Relaxed surfaces of BaIrSi3 (I4mm)

Miller indices refer to the conventional cell with roughly a = 4.4 Å, c = 10.1 Å. A slab's termination, or an adsorbate's site, needn't be the most stable one. Unless it was free, the lattice is the bulk crystal's, which may come from another functional.

A (103) slab (6 Ba, 6 Ir and 18 Si atoms), relaxed in r2SCAN with the first 10 atoms held:
30
Lattice="4.388 0 0 -2.194 8.2869 0 0 0 30.4631" pbc="T T F"
Si 0 2.823 13.232
Si 0 0.161 13.364
Ba 0 6.122 13.934
Ir 2.194 3.457 14.061
Si 2.194 1.08 14.565
Si 2.194 7.624 15.898
Si 2.194 4.963 16.03
Ba 0 2.637 16.6
Ir 0 8.258 16.727
Si 0 5.882 17.231
Si 2.194 1.465 8.131
Ba 2.194 4.825 8.299
Si 0 7.367 8.257
Ir 0 2.147 8.844
Si 2.194 8.073 9.287
Si 0 6.296 10.582
Si 0 3.689 10.653
Ba 2.194 1.317 11.317
Ir 2.194 6.916 11.416
Si 2.194 4.53 11.854
Si 2.194 1.465 18.69
Si 2.194 4.095 18.677
Ba 2.194 7.44 19.184
Ir 0 4.793 19.469
Si 0 2.435 19.846
Si 2.194 0.682 21.178
Si 0 6.412 21.283
Ir 0 1.275 21.876
Ba 2.194 3.962 22.25
Si 2.194 7.318 22.53

A (100) slab (6 Ba, 6 Ir and 18 Si atoms), relaxed in r2SCAN:
30
Lattice="4.388 0 0 0 10.0697 0 0 0 26.7701" pbc="T T F"
Ba 0 10.027 7.629
Si 2.194 2.592 8.006
Ir 0 3.569 8.045
Si 2.194 7.385 8.003
Si 0 5.999 8.066
Si 2.194 0.988 10.008
Si 0 2.469 10.114
Si 0 7.518 10.105
Ir 2.194 8.587 10.054
Ba 2.194 5.018 10.194
Ba 0 0.026 12.26
Ir 0 3.506 12.317
Si 0 5.99 12.314
Si 2.194 7.519 12.253
Si 2.194 2.484 12.367
Si 0 7.519 14.403
Si 2.194 0.955 14.456
Si 0 2.485 14.517
Ba 2.194 5.061 14.51
Ir 2.194 8.541 14.453
Ba 0 10.053 16.576
Si 2.194 2.484 16.665
Ir 0 3.552 16.716
Si 2.194 7.503 16.657
Si 0 6.022 16.762
Si 2.194 0.964 18.704
Ir 2.194 8.604 18.725
Si 0 2.35 18.767
Si 0 7.626 18.764
Ba 2.194 4.993 19.141

A (110) slab (10 Ba, 10 Ir and 30 Si atoms), relaxed in r2SCAN:
50
Lattice="6.2056 0 0 0 10.0697 0 0 0 31.3141" pbc="T T F"
Si 1.229 7.51 8.382
Si 4.976 7.51 8.382
Ba 0 4.536 8.93
Ba 3.103 0.195 9.07
Ir 3.103 6.498 9.436
Si 0 9.232 9.485
Si 3.103 4.137 9.688
Ir 0 1.472 9.886
Si 1.643 2.648 11.047
Si 4.563 2.648 11.047
Si 1.548 7.588 10.976
Si 4.658 7.588 10.976
Si 0 4.197 12.343
Si 3.103 9.121 12.411
Ir 3.103 1.498 12.55
Ir 0 6.562 12.501
Ba 0 0.045 12.599
Ba 3.103 5.109 12.658
Si 1.496 7.592 14.137
Si 4.71 7.592 14.137
Si 1.652 2.535 14.185
Si 4.554 2.535 14.185
Ir 0 1.529 15.649
Ba 0 4.962 15.641
Si 3.103 4.047 15.655
Ir 3.103 6.564 15.665
Si 0 9.082 15.659
Ba 3.103 9.997 15.673
Si 1.451 7.57 17.129
Si 4.755 7.57 17.129
Si 1.607 2.557 17.177
Si 4.599 2.557 17.177
Ba 0 0.074 18.656
Ba 3.103 5.079 18.715
Ir 3.103 1.528 18.813
Ir 0 6.532 18.764
Si 0 4.086 18.903
Si 3.103 9.232 18.971
Si 1.555 2.554 20.338
Si 4.65 2.554 20.338
Si 1.46 7.683 20.267
Si 4.745 7.683 20.267
Ir 3.103 6.506 21.428
Si 0 9.172 21.626
Si 3.103 4.197 21.829
Ir 0 1.463 21.878
Ba 0 5.23 22.244
Ba 3.103 9.571 22.384
Si 1.873 2.475 22.932
Si 4.332 2.475 22.932

A (112) slab (6 Ba, 6 Ir and 18 Si atoms), relaxed in r2SCAN with the first 10 atoms held:
30
Lattice="5.9141 0 0 0 6.2056 0 0 0 30.308" pbc="T T F"
Ir 5.658 0 13.183
Si 3.955 1.551 13.956
Ba 1.036 3.103 13.98
Si 3.955 4.654 13.956
Si 1.854 0 14.484
Ir 4.03 3.103 15.824
Ba 5.323 0 16.621
Si 2.327 1.551 16.598
Si 2.327 4.654 16.598
Si 0.226 3.103 17.125
Ir 2.901 0 8.232
Ba 4.131 3.103 8.332
Si 1.151 1.357 8.919
Si 1.151 4.848 8.919
Si 5.033 0 9.215
Ir 1.339 3.103 10.489
Si 5.525 1.557 11.288
Si 5.525 4.648 11.288
Ba 2.677 0 11.437
Si 3.476 3.103 11.706
Ir 2.362 0 18.516
Ba 3.701 3.103 19.116
Si 0.718 1.558 19.29
Si 0.718 4.648 19.29
Si 4.356 0 19.882
Ir 0.819 3.103 21.133
Si 4.928 1.648 21.724
Si 4.928 4.557 21.724
Si 2.978 3.103 22.152
Ba 2.018 0 22.309

A (101) slab (8 Ba, 8 Ir and 24 Si atoms), relaxed in r2SCAN with the first 18 atoms held:
40
Lattice="5.9141 0 0 -2.6584 8.1498 0 0 0 31.8908" pbc="T T F"
Si 1.297 1.845 12.91
Si 2.924 5.92 12.91
Ir 2.999 3.527 13.327
Ir -1.287 7.602 13.327
Si -0.805 2.684 14.318
Si 0.823 6.759 14.318
Si 5.583 0.132 14.922
Si 1.297 4.207 14.922
Ba 2.664 1.298 15.945
Ba -1.622 5.373 15.945
Si -0.331 2.495 16.933
Si 1.297 6.57 16.933
Ir 5.658 0.102 17.35
Ir 1.371 4.177 17.35
Si 3.482 3.334 18.34
Si -0.805 7.409 18.34
Si 3.955 0.783 18.944
Si -0.331 4.858 18.944
Ba 5.838 0.024 7.837
Si 2.897 1.232 9.053
Si -1.38 5.252 9.067
Ir 4.591 2.898 9.421
Ir 0.278 6.979 9.389
Si 0.842 2.146 10.175
Si 2.371 6.024 10.161
Si 2.858 3.599 10.894
Si -1.41 7.629 10.903
Ba 4.305 0.647 11.932
Ba 0.008 4.719 11.961
Ba 1.029 1.962 19.886
Ba 2.663 6.013 19.918
Si -0.334 7.22 20.931
Si 3.977 3.137 21.02
Ir 4.053 0.741 21.386
Ir -0.24 4.822 21.4
Si 1.86 3.917 22.238
Si -2.361 8.094 22.222
Si 2.29 1.456 22.812
Si 3.943 5.468 22.89
Ba 1.004 6.686 24.007

A (001) slab (6 Ba, 6 Ir and 18 Si atoms), relaxed in r2SCAN with the first 12 atoms held:
30
Lattice="6.2056 0 0 0 6.2056 0 0 0 30.9045" pbc="T T F"
Ba 3.103 0 12.935
Ba 0 3.103 12.935
Si 0 0 13.895
Si 3.103 3.103 13.895
Si 1.551 1.551 15.407
Si 4.654 1.551 15.407
Si 1.551 4.654 15.407
Si 4.654 4.654 15.407
Ir 3.103 0 16.451
Ir 0 3.103 16.451
Ba 0 0 17.97
Ba 3.103 3.103 17.97
Ba 0 0 7.874
Si 3.103 0 9.12
Si 0 3.103 9.123
Si 1.567 1.567 10.387
Si 4.638 1.567 10.387
Si 1.567 4.639 10.387
Si 4.638 4.639 10.387
Ir 0 0 11.437
Ir 3.103 3.103 11.47
Si 3.103 0 18.912
Si 0 3.103 18.944
Si 1.636 1.467 20.464
Si 4.57 1.467 20.464
Si 1.636 4.739 20.464
Si 4.57 4.739 20.464
Ir 0 0 21.369
Ir 3.103 3.103 21.369
Ba 0 3.103 22.903

A (102) slab (14 Ba, 14 Ir and 42 Si atoms), relaxed in r2SCAN with the first 24 atoms held:
70
Lattice="8.7761 0 0 0 13.3573 0 0 0 27.4078" pbc="T T F"
Si 2.194 9.762 11.869
Si 6.582 9.762 11.869
Ir 0 13.13 11.894
Ir 4.388 13.13 11.894
Si 0 4.223 12.862
Si 4.388 4.223 12.862
Ba 0 7.596 12.892
Ba 4.388 7.596 12.892
Si 0 10.902 12.862
Si 4.388 10.902 12.862
Si 0 1.642 13.523
Si 4.388 1.642 13.523
Ir 2.194 5.01 13.548
Ir 6.582 5.01 13.548
Si 2.194 2.782 14.516
Si 6.582 2.782 14.516
Si 2.194 9.46 14.516
Si 6.582 9.46 14.516
Ba 2.194 12.834 14.546
Ba 6.582 12.834 14.546
Si 2.194 6.879 15.177
Si 6.582 6.879 15.177
Ir 0 10.247 15.202
Ir 4.388 10.247 15.202
Ba 2.19 5.238 7.832
Si 2.192 1.88 8.111
Si 6.577 2.037 8.105
Ir 0.001 2.723 8.688
Ir 4.381 2.724 8.688
Si 2.195 12.933 8.721
Si 6.591 13.025 8.756
Ba 4.392 10.438 9.35
Ba 8.773 10.437 9.348
Si 0.029 0.51 9.588
Si 4.363 0.51 9.583
Si 4.409 7.048 9.723
Si 8.753 7.045 9.722
Si 4.472 4.581 10.171
Si 8.691 4.575 10.178
Ir 2.192 7.846 10.33
Ir 6.582 7.86 10.365
Si 2.197 5.634 11.201
Si 6.58 5.612 11.193
Si 2.194 12.333 11.24
Si 6.582 12.34 11.228
Ba 2.197 2.381 11.278
Ba 6.579 2.357 11.286
Ba 0.003 4.688 16.083
Ba 4.386 4.693 16.128
Si 0.003 8.024 16.108
Si 4.387 8.021 16.108
Si 4.386 1.298 16.208
Si 0.001 1.311 16.309
Si 0.003 12.164 16.759
Si 4.387 12.167 16.755
Ir 2.199 2.134 16.891
Ir 6.577 2.134 16.889
Si 2.193 6.555 17.755
Si 6.582 6.551 17.758
Si 2.186 13.289 17.773
Si 6.59 13.292 17.772
Ba 2.196 9.963 18.118
Ba 6.582 9.962 18.114
Ir 4.389 7.269 18.343
Ir 8.775 7.277 18.335
Si 2.126 4.075 18.356
Si 6.651 4.073 18.358
Si -0.001 5.157 19.342
Si 4.388 5.21 19.448
Ba 4.387 1.84 19.588
